Relaxed structures from a DFT study of N on S's site in ZnS (F-43m)

They can include metastable forms and reference structures, such as a clean host or a free molecule. Learned potentials proposed many of the starting structures, and made any amorphous part.

A periodic cell (NS127Zn128, net moment 1 μB), relaxed in DD-r2SCAN (18.4% exact exchange):
256
Lattice="-10.7864 10.7864 10.7864 10.7864 -10.7864 10.7864 10.7864 10.7864 -10.7864" pbc="T T T"
Zn 10.783 10.781 -10.781
Zn 10.794 8.081 -8.081
Zn 8.094 10.781 -8.092
S 6.746 9.433 -6.744
S 6.735 14.833 -6.734
Zn 10.794 5.402 -5.401
Zn 16.177 5.392 -5.392
Zn 8.099 8.069 -5.414
Zn 5.398 10.781 -5.396
Zn 10.784 10.784 -5.392
Zn 8.087 13.482 -5.392
Zn 5.383 16.177 -5.379
S 9.434 9.431 -4.052
S 6.746 6.739 -4.05
S 12.138 6.745 -4.04
S 4.045 9.439 -4.044
S 6.737 12.135 -4.043
S 4.027 14.837 -4.025
Zn 10.783 2.702 -2.702
Zn 2.71 5.39 -2.706
Zn 8.094 5.391 -2.702
Zn 13.483 5.392 -2.698
Zn 5.398 8.087 -2.702
Zn 10.784 8.091 -2.698
Zn 2.702 10.789 -2.693
Zn 8.088 10.781 -2.701
Zn 5.388 13.485 -2.693
Zn 2.663 16.173 -2.658
S 1.355 4.047 -1.354
S 17.525 4.043 -1.35
S 9.436 12.132 -1.35
S 9.439 1.35 -1.348
S 6.742 4.047 -1.348
S 12.135 4.044 -1.347
S 4.046 6.744 -1.349
S 9.437 6.743 -1.347
S 1.347 9.443 -1.345
S 6.737 9.44 -1.347
S 4.037 12.142 -1.341
S 1.299 14.848 -1.296
S 4.039 17.526 -1.343
S 1.345 20.22 -1.343
Zn 10.788 0.002 -0.001
Zn 2.697 2.696 -0.002
Zn 8.088 2.696 -0.001
Zn 13.484 2.694 -0.001
Zn 18.875 2.695 -0.001
Zn 0.004 5.39 -0.001
Zn 5.394 5.395 -0.001
Zn 10.785 5.393 -0.001
Zn 16.179 5.39 0
Zn 2.7 8.093 0.002
Zn 8.087 8.091 -0.001
Zn 13.478 8.086 -0.001
Zn 0.025 10.78 0.035
Zn 5.388 10.79 0.002
Zn 10.782 10.786 0
Zn 2.676 13.486 0.004
Zn 8.088 13.482 -0.001
Zn 5.387 16.177 0.005
Zn 2.675 18.855 0.01
Zn -0.138 16.042 0.192
S 9.439 -1.348 1.347
S 1.349 1.349 1.348
S 6.739 1.346 1.347
S -1.349 4.046 1.348
S 4.045 4.046 1.347
S 9.437 4.044 1.349
S 14.831 4.044 1.35
S 1.35 6.742 1.347
S -1.348 9.432 1.349
S 9.436 9.439 1.35
S 12.141 1.342 1.351
S 17.529 1.348 1.35
S 6.735 6.749 1.351
S 12.133 6.741 1.35
S 4.027 9.458 1.354
S 6.741 12.136 1.35
S 1.299 12.187 1.365
S 4.038 14.834 1.351
S 1.329 17.509 1.352
S -1.346 20.218 1.351
N -1.126 15.054 1.571
Zn -0.138 13.675 2.559
Zn -2.506 16.042 2.559
Zn 5.391 -2.695 2.695
Zn 10.786 -2.695 2.697
Zn 2.697 -0.002 2.695
Zn 8.089 0 2.694
Zn 13.496 -0.01 2.694
Zn -0.001 2.695 2.696
Zn 5.393 2.697 2.694
Zn 10.79 2.695 2.693
Zn 16.181 2.695 2.699
Zn -2.698 5.39 2.701
Zn 2.698 5.394 2.697
Zn 8.088 5.398 2.693
Zn 13.484 5.393 2.698
Zn 0.004 8.085 2.701
Zn 5.383 8.104 2.694
Zn 10.786 8.092 2.698
Zn -2.662 10.78 2.723
Zn 2.663 10.825 2.69
Zn 8.088 10.788 2.699
Zn 5.387 13.488 2.694
Zn 2.688 16.188 2.706
S 4.049 -4.041 4.049
S 9.439 -4.045 4.045
S 12.14 -1.35 4.045
S 1.352 -1.344 4.049
S 6.742 -1.346 4.046
S -1.349 1.349 4.046
S 4.046 1.35 4.046
S 9.439 1.348 4.044
S 14.832 1.347 4.048
S 1.347 4.047 4.045
S 6.74 4.047 4.044
S 12.136 4.044 4.045
S -1.35 6.742 4.047
S 4.043 6.747 4.045
S 9.436 6.743 4.045
S -4.043 9.443 4.044
S 1.343 9.448 4.04
S 6.74 9.44 4.048
S 4.039 12.14 4.043
S -1.332 12.187 3.996
S -3.993 14.848 3.996
S 1.329 14.835 4.026
S -1.345 17.509 4.026
S 14.829 6.741 4.051
S 12.134 9.436 4.051
S 9.44 12.129 4.052
Zn 10.787 -5.393 5.395
Zn 2.697 -2.695 5.395
Zn 8.088 -2.701 5.389
Zn 13.493 -2.7 5.39
Zn 5.393 0 5.392
Zn 10.793 0.003 5.389
Zn 2.692 2.695 5.389
Zn 8.091 2.699 5.386
Zn 13.487 2.698 5.397
Zn -0.001 5.394 5.395
Zn 5.396 5.401 5.389
Zn 10.79 5.398 5.389
Zn -2.696 8.093 5.398
Zn 2.692 8.1 5.39
Zn 8.091 8.094 5.397
Zn 13.479 8.086 5.404
Zn -5.391 10.789 5.399
Zn -0.007 10.825 5.36
Zn 5.387 10.792 5.39
Zn 10.783 10.776 5.407
Zn -2.694 13.486 5.373
Zn 2.675 13.492 5.372
Zn 8.088 13.481 5.395
Zn -5.355 16.173 5.36
S 9.439 -6.743 6.742
S 6.742 -4.044 6.744
S 12.14 -4.045 6.74
S 9.446 -1.353 6.737
S 4.048 -1.344 6.746
S 1.348 1.35 6.744
S 6.745 1.353 6.747
S 12.133 1.351 6.747
S -1.35 4.046 6.742
S 9.438 4.045 6.736
S 4.04 4.053 6.737
S -4.047 6.744 6.743
S 1.348 6.747 6.74
S 6.744 6.741 6.747
S -6.742 9.439 6.743
S 4.045 9.439 6.742
S -1.343 9.458 6.724
S -4.039 12.142 6.735
S 1.345 12.14 6.737
S 6.742 12.131 6.744
S -6.722 14.837 6.724
S -1.346 14.834 6.735
S 4.037 14.828 6.735
S 12.129 6.737 6.751
S 9.443 9.42 6.761
Zn 10.788 -8.091 8.092
Zn 8.089 -5.396 8.09
Zn 5.393 -2.698 8.09
Zn 10.793 -2.701 8.093
Zn 2.695 0 8.09
Zn 8.094 -0.019 8.071
Zn -0.004 2.697 8.09
Zn 5.374 2.701 8.071
Zn 10.812 2.731 8.084
Zn -2.698 5.395 8.092
Zn 2.692 5.401 8.093
Zn 8.124 5.419 8.084
Zn -5.399 8.087 8.095
Zn -0.003 8.104 8.08
Zn 5.396 8.096 8.093
Zn 10.779 8.057 8.129
Zn -8.093 10.781 8.095
Zn -2.695 10.79 8.085
Zn 2.693 10.792 8.085
Zn 8.091 10.782 8.094
Zn -5.39 13.485 8.085
Zn 5.388 13.482 8.085
S 9.439 -9.438 9.44
S 4.046 -4.044 9.44
S 9.439 -4.046 9.438
S 1.348 -1.346 9.44
S 6.745 -1.343 9.443
S 9.464 1.344 9.434
S 4.049 1.353 9.443
S -4.046 4.047 9.44
S 1.346 4.047 9.438
S 6.736 4.072 9.434
S -1.347 6.749 9.432
S 4.049 6.741 9.441
S -4.045 9.44 9.435
S 1.35 9.44 9.437
S 6.748 9.431 9.445
S -6.74 12.135 9.435
S 4.046 12.131 9.439
S 9.454 6.693 9.491
Zn 7.868 2.476 10.566
Zn 8.091 -2.704 10.789
Zn 5.374 -0.019 10.791
Zn 2.688 2.699 10.789
Zn -0.004 5.398 10.785
Zn 5.387 5.419 10.821
Zn -2.698 8.091 10.784
Zn 2.699 8.094 10.788
Zn 8.093 8.07 10.79
Zn -5.399 10.781 10.785
Zn 5.396 10.782 10.789
S 6.74 -4.046 12.137
S 4.04 -1.353 12.143
S 1.346 1.348 12.137
S -1.348 4.044 12.134
S 4.039 4.045 12.135
S -4.044 6.743 12.134
S 1.348 6.743 12.134
S -6.749 9.431 12.132
S 4.064 9.42 12.14
S 6.736 1.344 12.162
S 6.793 6.693 12.152
Zn 5.396 -2.701 13.491
Zn 2.692 0.003 13.491
Zn -0.004 2.695 13.488
Zn 5.387 2.731 13.509
Zn -2.699 5.393 13.483
Zn 2.692 5.398 13.488
Zn 5.431 8.057 13.476
S 4.049 1.351 14.831
S -4.044 4.044 14.833
S 1.348 4.044 14.833
S 4.054 6.737 14.827
Zn 2.699 2.698 16.184
S 1.35 1.347 17.53

A periodic cell (NS127Zn128, charge -1), relaxed in DD-r2SCAN (18.4% exact exchange):
256
Lattice="-10.7864 10.7864 10.7864 10.7864 -10.7864 10.7864 10.7864 10.7864 -10.7864" pbc="T T T"
Zn 8.094 10.775 -8.095
S 6.746 9.43 -6.746
S 12.13 9.431 -6.746
S 6.735 14.834 -6.736
Zn 16.17 5.393 -5.395
Zn 8.105 8.045 -5.438
Zn 13.48 8.087 -5.396
Zn 5.398 10.776 -5.399
Zn 10.786 10.778 -5.395
Zn 8.087 13.481 -5.393
Zn 5.381 16.179 -5.381
S 6.746 6.737 -4.053
S 12.13 6.737 -4.051
S 9.431 9.421 -4.062
S 4.044 9.438 -4.045
S 6.738 12.134 -4.045
S 4.027 14.838 -4.027
Zn 2.708 5.393 -2.708
Zn 8.094 5.388 -2.708
Zn 13.48 5.393 -2.705
Zn 5.398 8.084 -2.706
Zn 10.786 8.087 -2.705
Zn 2.693 10.789 -2.694
Zn 8.09 10.774 -2.708
Zn 5.384 13.483 -2.694
Zn 2.651 16.163 -2.651
S 1.353 4.047 -1.354
S 17.522 4.042 -1.354
S 9.435 12.129 -1.354
S 9.438 1.348 -1.349
S 6.741 4.046 -1.349
S 12.134 4.044 -1.349
S 4.044 6.745 -1.349
S 9.437 6.742 -1.349
S 1.343 9.445 -1.344
S 6.738 9.438 -1.349
S 4.038 12.139 -1.344
S 1.297 14.846 -1.297
S 4.036 17.523 -1.343
S 1.343 20.216 -1.343
Zn 10.788 0 -0.002
Zn 2.696 2.695 -0.001
Zn 8.087 2.694 -0.001
Zn 13.482 2.695 -0.002
Zn 18.873 2.695 -0.002
Zn 0.002 5.395 -0.002
Zn 5.393 5.395 -0.002
Zn 10.788 5.396 -0.001
Zn 2.694 8.098 0
Zn 8.087 8.09 -0.002
Zn -0.001 10.821 0.001
Zn 5.384 10.789 0
Zn 2.661 13.484 0.001
Zn 8.088 13.481 -0.002
Zn 5.381 16.174 0.006
Zn 2.651 18.831 0.016
Zn -0.006 21.562 0.006
Zn -0.225 15.955 0.224
S 9.437 -1.348 1.349
S 1.348 1.348 1.348
S 6.735 1.343 1.346
S 17.527 1.348 1.349
S -1.349 4.045 1.349
S 4.044 4.045 1.349
S 9.437 4.045 1.349
S 14.831 4.045 1.349
S 1.348 6.742 1.349
S 12.14 6.747 1.346
S -1.349 9.447 1.349
S 9.437 9.438 1.349
S 6.74 12.135 1.349
N -1.349 14.831 1.349
S 4.036 14.831 1.349
S 1.297 17.477 1.334
S -1.349 20.216 1.349
S 12.14 1.343 1.351
S 6.735 6.747 1.351
S 4.027 9.455 1.355
S 1.297 12.186 1.363
Zn -0.225 13.707 2.473
Zn -2.473 15.955 2.473
Zn 5.384 -2.699 2.697
Zn 10.788 -2.697 2.699
Zn 2.694 -0.009 2.697
Zn 8.087 0 2.699
Zn 13.494 -0.012 2.696
Zn 0.002 2.695 2.699
Zn 5.393 2.695 2.699
Zn 10.788 2.694 2.698
Zn 16.179 2.695 2.699
Zn -2.7 5.395 2.699
Zn 2.696 5.395 2.699
Zn 8.087 5.396 2.698
Zn 13.482 5.395 2.699
Zn -0.006 8.101 2.692
Zn 5.381 8.102 2.696
Zn 10.788 8.09 2.699
Zn -2.697 10.821 2.696
Zn 2.651 10.831 2.681
Zn 8.087 10.786 2.699
Zn 5.381 13.488 2.692
Zn 2.661 16.179 2.696
Zn -0.001 18.841 2.696
S 6.738 -1.348 4.046
S 12.135 -1.349 4.048
S -1.35 1.348 4.045
S 4.045 1.345 4.046
S 9.437 1.348 4.046
S 14.831 1.347 4.048
S 6.741 4.044 4.046
S 12.134 4.046 4.046
S -1.348 6.742 4.045
S 4.044 6.742 4.048
S 9.438 6.742 4.046
S -4.041 9.445 4.041
S 1.343 9.446 4.04
S 6.74 9.438 4.048
S 4.036 12.139 4.04
S -1.334 12.186 3.994
S -3.995 14.846 3.994
S 1.297 14.817 3.994
S -1.363 17.477 3.994
S 4.038 17.523 4.041
S 9.435 -4.039 4.051
S 1.353 4.042 4.051
S 9.44 12.129 4.051
Zn -0.017 10.831 5.348
Zn 2.651 13.499 5.348
Zn -5.349 16.163 5.348
Zn 10.788 -5.391 5.393
Zn 8.09 -2.685 5.405
Zn 13.492 -2.702 5.388
Zn 5.398 0.006 5.403
Zn 10.786 0.002 5.402
Zn 2.708 2.697 5.406
Zn 8.094 2.702 5.405
Zn 13.48 2.696 5.402
Zn 0.001 5.395 5.394
Zn 5.395 5.393 5.402
Zn 10.78 5.388 5.405
Zn -2.697 8.098 5.391
Zn 2.69 8.1 5.388
Zn 8.089 8.087 5.402
Zn 13.477 8.084 5.403
Zn -5.391 10.789 5.391
Zn 5.383 10.792 5.388
Zn 10.785 10.774 5.406
Zn -2.697 13.484 5.359
Zn 8.087 13.481 5.393
Zn -0.001 16.179 5.359
S 9.437 -6.741 6.742
S 6.738 -4.044 6.742
S 12.135 -4.042 6.742
S 4.044 -1.348 6.742
S 1.349 1.345 6.742
S 12.13 1.353 6.748
S -1.349 4.045 6.742
S -4.046 6.745 6.742
S 1.351 6.742 6.741
S 6.745 6.737 6.748
S -6.742 9.438 6.742
S 4.044 9.438 6.742
S -1.342 9.455 6.724
S -4.041 12.139 6.735
S 1.343 12.139 6.733
S 6.74 12.131 6.742
S -6.725 14.838 6.724
S -1.349 14.831 6.733
S 4.027 14.825 6.724
S 9.431 -1.331 6.759
S 6.746 1.353 6.75
S 4.062 4.038 6.759
S 9.437 4.045 6.75
S 12.129 6.737 6.75
S 9.444 9.421 6.759
Zn 10.788 -8.092 8.09
Zn 8.087 -5.391 8.09
Zn 5.398 -2.687 8.096
Zn 10.786 -2.688 8.092
Zn 2.706 0.006 8.096
Zn 8.105 0.045 8.135
Zn 0.001 2.695 8.09
Zn 5.438 2.713 8.135
Zn 10.785 2.697 8.125
Zn -2.699 5.395 8.09
Zn 2.705 5.393 8.092
Zn 8.09 5.392 8.125
Zn 10.77 8.045 8.135
Zn -5.404 8.084 8.096
Zn -0.001 8.102 8.078
Zn 5.395 8.087 8.093
Zn -8.096 10.776 8.096
Zn -2.697 10.789 8.081
Zn 2.69 10.792 8.08
Zn 8.089 10.778 8.092
Zn -5.391 13.483 8.081
Zn -0.006 13.488 8.079
Zn 5.381 13.483 8.078
S 9.438 -9.439 9.438
S 4.045 -4.044 9.435
S 9.437 -4.044 9.438
S 1.349 -1.348 9.435
S 6.746 -1.34 9.443
S 4.053 1.353 9.443
S -4.046 4.046 9.438
S 1.348 4.044 9.438
S -1.346 6.747 9.433
S 4.051 6.737 9.443
S -4.046 9.438 9.435
S 1.351 9.438 9.437
S 6.745 9.431 9.443
S -6.742 12.134 9.435
S 4.044 12.131 9.437
S 9.423 1.399 9.489
S 6.792 4.03 9.489
S 9.452 6.691 9.489
Zn 5.393 -5.391 10.785
Zn 2.708 -2.685 10.787
Zn 8.094 -2.685 10.792
Zn 0.001 0 10.785
Zn 5.438 0.045 10.803
Zn 2.707 2.702 10.792
Zn 0.001 5.396 10.784
Zn 5.427 5.392 10.787
Zn -2.699 8.09 10.785
Zn 2.705 8.087 10.787
Zn 8.09 8.055 10.787
Zn -5.406 10.774 10.787
Zn 5.395 10.778 10.787
Zn 8.313 2.921 11.011
S 6.741 -4.044 12.134
S 4.062 -1.331 12.128
S 1.348 1.348 12.134
S 6.792 1.399 12.12
S -1.349 4.045 12.135
S 4.053 4.045 12.135
S -4.046 6.742 12.134
S 1.348 6.742 12.136
S 6.792 6.69 12.149
S -6.759 9.421 12.128
S 4.062 9.421 12.142
Zn 5.395 -2.688 13.483
Zn 2.705 0.002 13.483
Zn 0.001 2.694 13.486
Zn 5.427 2.697 13.483
Zn -2.699 5.396 13.486
Zn 2.707 5.388 13.478
Zn 5.438 8.045 13.467
S 4.044 -4.042 14.832
S 1.351 -1.349 14.832
S 4.051 1.353 14.827
S -4.046 4.044 14.832
S 1.348 4.046 14.832
S 4.053 6.737 14.827
Zn 2.705 2.696 16.177
S 1.351 1.347 17.528

A periodic cell (NS127Zn128, net moment 1 μB), relaxed in r2SCAN:
256
Lattice="-10.7803 10.7803 10.7803 10.7803 -10.7803 10.7803 10.7803 10.7803 -10.7803" pbc="T T T"
Zn 10.777 10.776 -10.775
Zn 8.09 10.776 -8.088
S 6.743 9.428 -6.741
S 6.731 14.825 -6.731
Zn 16.167 5.389 -5.39
Zn 8.092 8.058 -5.417
Zn 5.395 10.775 -5.393
Zn 10.778 10.777 -5.39
Zn 8.083 13.474 -5.389
Zn 5.38 16.168 -5.377
S 9.428 9.421 -4.054
S 6.743 6.734 -4.047
S 12.128 6.739 -4.043
S 4.043 9.433 -4.042
S 6.734 12.128 -4.041
S 4.025 14.828 -4.024
Zn 10.777 2.7 -2.699
Zn 2.708 5.388 -2.705
Zn 8.09 5.387 -2.699
Zn 13.475 5.389 -2.698
Zn 5.395 8.082 -2.7
Zn 10.778 8.085 -2.698
Zn 2.7 10.783 -2.692
Zn 8.084 10.773 -2.702
Zn 5.385 13.477 -2.692
Zn 2.662 16.164 -2.658
S 1.354 4.045 -1.353
S 17.513 4.041 -1.351
S 9.43 12.124 -1.351
S 9.433 1.349 -1.347
S 6.738 4.044 -1.347
S 12.128 4.043 -1.347
S 4.044 6.74 -1.349
S 9.432 6.739 -1.347
S 1.347 9.437 -1.344
S 6.734 9.434 -1.347
S 4.036 12.134 -1.341
S 1.3 14.841 -1.296
S 4.037 17.515 -1.342
S 1.344 20.208 -1.342
Zn 10.781 0.002 -0.001
Zn 2.696 2.694 -0.002
Zn 8.083 2.694 -0.001
Zn 13.476 2.693 -0.001
Zn 18.863 2.694 -0.001
Zn 0.004 5.387 -0.001
Zn 5.391 5.392 -0.001
Zn 10.78 5.391 -0.001
Zn 16.17 5.388 0
Zn 2.699 8.088 0.002
Zn 8.083 8.086 -0.001
Zn 0.027 10.776 0.033
Zn 5.385 10.783 0.002
Zn 10.777 10.78 0
Zn 2.674 13.478 0.003
Zn 8.084 13.474 -0.001
Zn 5.385 16.167 0.005
Zn 2.668 18.839 0.008
Zn -0.156 16.016 0.188
S 9.433 -1.347 1.347
S 1.348 1.348 1.348
S 6.733 1.344 1.346
S 12.134 1.342 1.35
S 17.519 1.348 1.349
S -1.348 4.043 1.348
S 4.043 4.043 1.347
S 9.432 4.042 1.348
S 14.823 4.042 1.348
S 1.349 6.737 1.347
S 6.731 6.744 1.35
S 12.129 6.74 1.349
S -1.347 9.429 1.349
S 9.431 9.433 1.348
S 6.737 12.129 1.349
S 4.036 14.825 1.35
S 1.316 17.487 1.346
S -1.346 20.207 1.35
S 4.025 9.451 1.353
S 1.3 12.179 1.365
N -1.162 15.009 1.534
Zn -0.156 13.663 2.54
Zn -2.508 16.015 2.54
Zn 5.386 -2.695 2.694
Zn 10.78 -2.693 2.696
Zn 2.695 -0.003 2.694
Zn 8.084 0 2.693
Zn 13.488 -0.01 2.693
Zn 0 2.694 2.696
Zn 5.389 2.695 2.693
Zn 10.784 2.694 2.692
Zn 16.171 2.694 2.697
Zn -2.697 5.387 2.7
Zn 2.697 5.391 2.696
Zn 8.083 5.395 2.692
Zn 13.477 5.391 2.696
Zn 0.004 8.081 2.699
Zn 5.38 8.098 2.693
Zn 10.78 8.087 2.696
Zn -2.662 10.776 2.723
Zn 2.662 10.817 2.688
Zn 8.084 10.782 2.697
Zn 5.385 13.481 2.692
Zn 2.682 16.176 2.701
Zn 0.005 18.853 2.701
S 4.042 -4.042 4.044
S 9.433 -4.041 4.045
S 1.348 -1.348 4.044
S 6.737 -1.346 4.044
S 12.132 -1.349 4.044
S -1.348 1.348 4.044
S 4.044 1.347 4.044
S 9.433 1.347 4.041
S 14.824 1.346 4.045
S 1.349 4.043 4.045
S 6.737 4.044 4.041
S 12.129 4.042 4.042
S -1.349 6.737 4.045
S 4.041 6.742 4.044
S 9.431 6.74 4.042
S -4.04 9.437 4.043
S 1.343 9.441 4.039
S 6.736 9.435 4.045
S 4.037 12.133 4.04
S 9.434 12.122 4.05
S -1.33 12.179 3.996
S -3.992 14.841 3.996
S 1.316 14.821 4.012
S -1.35 17.487 4.012
Zn 10.78 -5.39 5.393
Zn 2.695 -2.694 5.391
Zn 8.084 -2.695 5.391
Zn 13.484 -2.698 5.387
Zn 5.391 0.002 5.392
Zn 10.786 0.003 5.388
Zn 2.695 2.694 5.391
Zn 8.088 2.698 5.384
Zn 13.479 2.697 5.393
Zn 0 5.391 5.393
Zn 5.393 5.396 5.388
Zn 10.784 5.394 5.387
Zn -2.694 8.088 5.395
Zn 2.691 8.094 5.387
Zn 8.086 8.09 5.393
Zn 13.471 8.082 5.4
Zn -5.388 10.783 5.396
Zn -0.007 10.817 5.358
Zn 5.384 10.786 5.387
Zn 10.777 10.771 5.403
Zn -2.693 13.478 5.37
Zn 2.668 13.483 5.364
Zn 8.084 13.473 5.392
Zn -5.354 16.164 5.358
Zn 0.005 16.176 5.378
S 9.433 -6.738 6.739
S 6.737 -4.041 6.74
S 12.132 -4.042 6.737
S 4.046 -1.344 6.741
S 9.438 -1.345 6.74
S 1.348 1.347 6.74
S 6.743 1.354 6.745
S 12.127 1.35 6.742
S -1.349 4.043 6.739
S 4.044 4.048 6.74
S 9.433 4.044 6.734
S -4.045 6.74 6.74
S 1.348 6.742 6.737
S 6.74 6.738 6.742
S 12.123 6.733 6.747
S -6.738 9.433 6.739
S 4.042 9.434 6.738
S -1.343 9.452 6.721
S -4.037 12.134 6.731
S 1.344 12.133 6.733
S 6.737 12.125 6.739
S -6.719 14.828 6.721
S -1.346 14.825 6.732
S 4.03 14.819 6.726
S 9.437 9.416 6.757
Zn 10.781 -8.086 8.087
Zn 8.084 -5.393 8.085
Zn 5.391 -2.693 8.087
Zn 10.786 -2.698 8.089
Zn 2.696 0.002 8.087
Zn 8.09 -0.005 8.08
Zn -0.003 2.695 8.085
Zn 5.384 2.701 8.08
Zn 10.807 2.728 8.081
Zn -2.697 5.392 8.087
Zn 2.692 5.396 8.089
Zn 8.118 5.418 8.081
Zn -5.396 8.082 8.091
Zn -0.003 8.098 8.076
Zn 5.392 8.091 8.088
Zn 10.773 8.053 8.122
Zn -8.089 10.775 8.091
Zn -2.694 10.783 8.081
Zn 2.691 10.786 8.08
Zn 8.086 10.776 8.089
Zn -5.388 13.477 8.081
Zn 5.382 13.475 8.078
S 9.433 -9.433 9.434
S 4.044 -4.041 9.433
S 9.433 -4.044 9.433
S 1.348 -1.346 9.433
S 6.743 -1.34 9.439
S 4.049 1.354 9.439
S 9.462 1.355 9.441
S -4.043 4.044 9.434
S 1.345 4.044 9.433
S 6.745 4.073 9.441
S -1.346 6.744 9.427
S 4.046 6.738 9.436
S -4.043 9.434 9.43
S 1.349 9.435 9.432
S 6.744 9.426 9.439
S -6.737 12.128 9.43
S 4.043 12.125 9.433
S 9.45 6.69 9.484
Zn 7.928 2.539 10.624
Zn 2.695 -2.695 10.78
Zn 8.088 -2.701 10.784
Zn 5.384 -0.005 10.786
Zn 2.688 2.698 10.784
Zn -0.004 5.395 10.779
Zn 5.385 5.418 10.814
Zn -2.697 8.086 10.779
Zn 2.697 8.09 10.782
Zn 8.087 8.065 10.783
Zn -5.398 10.773 10.78
Zn 5.393 10.776 10.782
S 6.737 -4.044 12.129
S 4.044 -1.345 12.134
S 1.345 1.347 12.129
S -1.348 4.042 12.128
S 4.038 4.044 12.129
S -4.042 6.739 12.128
S 1.347 6.74 12.127
S 6.789 6.69 12.146
S -6.75 9.421 12.124
S 4.061 9.416 12.133
S 6.745 1.355 12.158
Zn 5.393 -2.698 13.481
Zn 2.692 0.003 13.482
Zn -0.004 2.694 13.48
Zn 5.385 2.728 13.503
Zn -2.696 5.391 13.476
Zn 2.691 5.394 13.48
Zn 5.427 8.053 13.469
S 4.041 -4.042 14.828
S 1.348 -1.349 14.828
S 4.046 1.35 14.823
S -4.042 4.043 14.824
S 1.347 4.042 14.825
S 4.051 6.733 14.819
Zn 2.697 2.697 16.175
S 1.349 1.346 17.52
